Relaxed structures: C2/m Sc2Si2O7(110) on Fd-3m Si(111)

3 cells of Sc2Si2O7(110) on 6 of Si(111), with [1-1-2] along [10-1]; the film is strained by +4.3% and −1.4% in the plane and −1.1% along its normal. The learned potential PET-MAD placed the film on the substrate, for up to three pairs of terminations. DFT then relaxed up to 6 Å on each side of the interface, with the rest of the substrate held and the rest of the film rigid, and the same atoms of each slab alone.

The interface (6 H, 84 O, 24 Sc and 120 Si atoms), relaxed in r2SCAN+rVV10:
234
Lattice="-7.6806 0 0 1.9202 -9.9774 0 0 0 60.48" pbc="T T F"
H -5.749 -9.972 7.531
H -1.909 -9.972 7.531
H -3.829 -6.646 7.531
H 0.012 -6.646 7.531
H -5.749 -3.32 7.531
H -1.909 -3.32 7.531
Si -5.752 -9.973 9.025
Si -1.912 -9.973 9.025
Si -3.832 -6.648 9.025
Si 0.009 -6.648 9.025
Si -5.752 -3.322 9.025
Si -1.912 -3.322 9.025
Si -3.833 -8.866 9.781
Si 0.008 -8.866 9.781
Si -5.753 -5.54 9.781
Si -1.913 -5.54 9.781
Si -3.833 -2.215 9.781
Si 0.008 -2.215 9.781
Si -3.831 -8.865 12.13
Si 0.009 -8.865 12.13
Si -5.751 -5.539 12.13
Si -1.911 -5.539 12.13
Si -3.831 -2.214 12.13
Si 0.009 -2.214 12.13
Si -5.751 -7.757 12.909
Si -1.911 -7.757 12.909
Si -3.831 -4.431 12.909
Si 0.01 -4.431 12.909
Si -5.751 -1.106 12.909
Si -1.911 -1.106 12.909
Si -5.76 -7.76 15.256
Si -1.92 -7.76 15.256
Si -3.84 -4.434 15.256
Si 0 -4.434 15.256
Si -5.76 -1.109 15.256
Si -1.92 -1.109 15.256
Si -3.84 -6.652 16.04
Si 0 -6.652 16.04
Si -5.76 -3.326 16.04
Si -1.92 -3.326 16.04
Si -3.84 0 16.04
Si 0 0 16.04
Si -3.84 -6.652 18.392
Si 0 -6.652 18.392
Si -5.76 -3.326 18.392
Si -1.92 -3.326 18.392
Si -3.84 0 18.392
Si 0 0 18.392
Si -3.84 -8.869 19.176
Si 0 -8.869 19.176
Si -5.76 -5.543 19.176
Si -1.92 -5.543 19.176
Si -3.84 -2.217 19.176
Si 0 -2.217 19.176
Si -3.84 -8.869 21.527
Si 0 -8.869 21.527
Si -5.76 -5.543 21.527
Si -1.92 -5.543 21.527
Si -3.84 -2.217 21.527
Si 0 -2.217 21.527
Si -5.76 -7.76 22.311
Si -1.92 -7.76 22.311
Si -3.84 -4.434 22.311
Si 0 -4.434 22.311
Si -5.76 -1.109 22.311
Si -1.92 -1.109 22.311
Si -5.76 -7.76 24.663
Si -1.92 -7.76 24.663
Si -3.84 -4.434 24.663
Si 0 -4.434 24.663
Si -5.76 -1.109 24.663
Si -1.92 -1.109 24.663
Si -3.84 -6.652 25.447
Si 0 -6.652 25.447
Si -5.76 -3.326 25.447
Si -1.92 -3.326 25.447
Si -3.84 0 25.447
Si 0 0 25.447
Si -1.929 -9.939 27.82
Si -3.814 -6.649 27.799
Si -0.001 -6.642 27.799
Si -5.766 -3.306 27.78
Si -1.879 -3.311 27.823
Si -0.003 -0.009 27.803
Si -5.734 -5.526 28.515
Si -3.839 -2.212 28.511
Si -3.882 -8.848 28.614
Si 0.021 -8.847 28.589
Si -1.915 -5.526 28.624
Si 0.04 -2.204 28.67
Si -0.018 -8.921 30.929
Si -5.825 -5.507 30.88
Si -3.814 -2.191 30.858
Si -3.857 -8.816 30.989
Si -1.807 -5.654 31.015
Si 0.027 -2.246 31.05
Si -3.782 -4.468 31.287
Si -5.854 -7.688 31.741
Si -1.934 -1.134 31.678
Si -1.882 -7.866 31.838
Si -5.701 -1.059 31.75
Si 0.017 -4.45 31.885
O -5.358 -0.802 33.401
O -6.037 -7.302 33.469
O -1.93 -3.5 33.833
O -5.354 -3.379 34.084
O 1.113 -9.887 34.188
O -2.639 -6.123 34.259
Sc -6.289 -5.073 34.263
Sc -1.905 -1.592 34.338
Sc -2.967 -7.991 34.364
Si -5.171 -1.879 34.632
Si 1.461 -8.449 34.703
Si -1.918 -4.775 34.792
O -4.756 -8.326 35.424
O -0.373 -5.021 35.363
O -3.722 -1.586 35.36
O 0.338 -7.883 35.74
O -6.298 -1.484 35.713
O -2.245 -8.471 36.149
O -2.816 -4.413 36.107
O -5.513 -5.22 36.197
O -1.172 -1.891 36.272
Si -0.797 -8.27 36.873
Si 0.313 -1.684 36.907
Si -4.092 -4.957 36.965
Sc -4.239 -8.45 37.424
Sc 0.219 -5.102 37.387
Sc -2.995 -1.843 37.377
O -0.454 -9.661 37.644
O -3.697 -6.369 37.69
O -6.952 -3.047 37.709
O -0.768 -6.953 37.845
O -7.206 -0.322 37.817
O -4.072 -3.643 37.955
O -5.748 -7.973 38.837
O -1.291 -4.646 38.845
O -4.488 -1.292 38.812
O -2.783 -8.564 38.864
O -6.011 -5.253 38.86
O -1.541 -1.908 38.883
Sc 0.876 -9.843 39.25
Sc -2.324 -6.517 39.25
Sc -5.524 -3.191 39.25
Si -2.461 -9.914 39.715
Si -5.661 -6.588 39.715
Si -1.181 -3.262 39.715
O -1.007 -9.8 40.452
O -4.207 -6.474 40.452
O 0.273 -3.148 40.452
O 0.865 -6.66 40.836
O -2.335 -3.334 40.836
O -5.535 -0.008 40.836
O -1.748 -6.845 41.21
O -4.948 -3.519 41.21
O -0.468 -0.194 41.21
Si -0.296 -6.731 41.952
Si -3.496 -3.405 41.952
Si -6.696 -0.08 41.952
Sc -3.632 -6.802 42.415
Sc -6.832 -3.476 42.415
Sc -2.352 -0.15 42.415
O -4.651 -8.675 42.825
O 0.045 -8.086 42.798
O -0.171 -5.349 42.825
O -3.156 -4.76 42.798
O -3.371 -2.023 42.825
O -6.356 -1.434 42.798
O -1.948 -9.702 43.875
O -2.165 -6.968 43.901
O -5.149 -6.376 43.875
O -5.365 -3.642 43.901
O -0.668 -3.05 43.875
O -0.884 -0.316 43.901
Sc 1.515 -8.249 44.284
Sc -1.685 -4.924 44.284
Sc -4.886 -1.598 44.284
Si -1.822 -8.32 44.749
Si -5.022 -4.995 44.749
Si -0.542 -1.669 44.749
O -0.369 -8.206 45.487
O -3.569 -4.881 45.487
O -6.769 -1.555 45.487
O -2.977 -8.392 45.871
O -6.177 -5.066 45.871
O -1.697 -1.74 45.871
O -5.59 -8.578 46.245
O -1.109 -5.252 46.245
O -4.31 -1.926 46.245
Si -4.137 -8.463 46.986
Si 0.343 -5.138 46.986
Si -2.857 -1.812 46.986
Sc 0.206 -8.534 47.449
Sc -2.994 -5.208 47.449
Sc -6.194 -1.882 47.449
O -3.797 -9.818 47.832
O 0.683 -6.492 47.832
O -2.517 -3.166 47.832
O -4.013 -7.081 47.859
O 0.468 -3.755 47.859
O -2.733 -0.429 47.859
O -1.32 -8.091 48.815
O -4.521 -4.765 48.815
O -0.04 -1.44 48.815
O 1.604 -8.691 48.998
O -1.596 -5.365 48.998
O -4.797 -2.039 48.998
Sc -2.324 -9.94 49.303
Sc -5.524 -6.614 49.303
Sc -1.044 -3.288 49.303
Si -1.251 -6.762 49.77
Si -4.451 -3.436 49.77
Si -7.652 -0.111 49.77
O -4.261 -9.891 50.466
O 0.219 -6.566 50.466
O -2.981 -3.24 50.466
O -2.394 -7.08 50.859
O -5.595 -3.754 50.859
O -1.114 -0.428 50.859
O -4.959 -6.69 51.324
O -0.479 -3.364 51.324
O -3.679 -0.039 51.324
Si -3.454 -6.773 52.073
Si -6.654 -3.447 52.073
Si -2.174 -0.121 52.073
Sc 0.919 -6.767 52.304
Sc -2.282 -3.442 52.304
Sc -5.482 -0.116 52.304
O 0.191 -8.656 52.692
O -3.009 -5.33 52.692
O -6.21 -2.005 52.692
O -3.586 -8.162 52.927
O 0.894 -4.836 52.927
O -2.306 -1.51 52.927

The strained slab of C2/m Sc2Si2O7(110) alone (84 O, 24 Sc and 24 Si atoms), relaxed in r2SCAN+rVV10:
132
Lattice="-7.6806 0 0 1.9202 -9.9774 0 0 0 33.6" pbc="T T F"
O -6.17 -6.846 7.23
O -1.69 -3.521 7.231
O -4.89 -0.195 7.231
O 0.924 -9.671 7.468
O -2.276 -6.346 7.468
O -5.477 -3.02 7.468
Sc -3.004 -8.24 7.841
Sc -6.205 -4.914 7.841
Sc -1.724 -1.588 7.841
Si 1.374 -8.232 8.085
Si -1.826 -4.907 8.085
Si -5.026 -1.581 8.085
O -4.799 -8.329 8.829
O -0.319 -5.002 8.829
O -3.519 -1.676 8.829
O 0.323 -7.923 9.303
O -2.878 -4.597 9.303
O -6.078 -1.271 9.303
O -2.3 -8.45 9.676
O -5.5 -5.124 9.676
O -1.019 -1.798 9.676
Si -0.831 -8.259 10.378
Si -4.031 -4.934 10.378
Si -7.231 -1.608 10.378
Sc -4.242 -8.415 10.848
Sc 0.238 -5.089 10.848
Sc -2.962 -1.763 10.848
O -0.487 -9.657 11.147
O -3.688 -6.331 11.147
O -6.888 -3.006 11.147
O -0.771 -6.934 11.342
O -3.972 -3.608 11.342
O -7.172 -0.282 11.342
O -2.779 -8.539 12.319
O -5.74 -7.933 12.281
O -5.979 -5.213 12.319
O -1.26 -4.607 12.281
O -1.499 -1.887 12.319
O -4.46 -1.281 12.281
Sc 0.906 -9.813 12.701
Sc -2.295 -6.488 12.701
Sc -5.495 -3.162 12.701
Si -2.431 -9.884 13.166
Si -5.632 -6.559 13.166
Si -1.151 -3.233 13.166
O -0.978 -9.77 13.903
O -4.178 -6.445 13.903
O 0.302 -3.119 13.903
O -3.586 -9.956 14.287
O 0.894 -6.63 14.287
O -2.306 -3.304 14.287
O -1.719 -6.816 14.661
O -4.919 -3.49 14.661
O -0.439 -0.164 14.661
Si -0.266 -6.702 15.402
Si -3.467 -3.376 15.402
Si -6.667 -0.05 15.402
Sc -3.603 -6.772 15.866
Sc -6.803 -3.446 15.866
Sc -2.323 -0.121 15.866
O 0.074 -8.056 16.249
O -3.126 -4.73 16.249
O -6.327 -1.405 16.249
O -4.622 -8.645 16.276
O -0.142 -5.319 16.276
O -3.342 -1.993 16.276
O -1.919 -9.672 17.326
O -5.119 -6.346 17.326
O -0.639 -3.021 17.326
O -2.135 -6.938 17.352
O -5.336 -3.612 17.352
O -0.855 -0.286 17.352
Sc 1.544 -8.22 17.735
Sc -1.656 -4.894 17.735
Sc -4.856 -1.568 17.735
Si -1.793 -8.291 18.2
Si -4.993 -4.965 18.2
Si -0.513 -1.639 18.2
O -0.339 -8.177 18.937
O -3.54 -4.851 18.937
O -6.74 -1.525 18.937
O -2.948 -8.362 19.322
O -6.148 -5.037 19.322
O -1.667 -1.711 19.322
O -5.561 -8.548 19.695
O -1.08 -5.222 19.695
O -4.28 -1.897 19.695
Si -4.108 -8.434 20.437
Si 0.372 -5.108 20.437
Si -2.828 -1.782 20.437
Sc 0.236 -8.505 20.9
Sc -2.965 -5.179 20.9
Sc -6.165 -1.853 20.9
O -3.768 -9.788 21.283
O -3.983 -7.051 21.31
O 0.712 -6.463 21.283
O 0.497 -3.726 21.31
O -2.488 -3.137 21.283
O -2.703 -0.4 21.31
O -1.291 -8.062 22.265
O -4.491 -4.736 22.265
O -0.011 -1.41 22.265
O 1.633 -8.661 22.449
O -1.567 -5.335 22.449
O -4.767 -2.009 22.449
Sc -2.295 -9.91 22.754
Sc -5.495 -6.585 22.754
Sc -1.015 -3.259 22.754
Si -1.222 -6.733 23.221
Si -4.422 -3.407 23.221
Si -7.622 -0.081 23.221
O -4.232 -9.862 23.917
O 0.249 -6.536 23.917
O -2.952 -3.21 23.917
O -2.365 -7.05 24.31
O -5.565 -3.725 24.31
O -1.085 -0.399 24.31
O -4.93 -6.661 24.775
O -0.45 -3.335 24.775
O -3.65 -0.009 24.775
Si -3.425 -6.744 25.524
Si -6.625 -3.418 25.524
Si -2.145 -0.092 25.524
Sc 0.948 -6.738 25.755
Sc -2.252 -3.412 25.755
Sc -5.453 -0.086 25.755
O 0.22 -8.627 26.142
O -2.98 -5.301 26.142
O -6.181 -1.975 26.142
O -3.557 -8.133 26.378
O 0.924 -4.807 26.378
O -2.277 -1.481 26.378
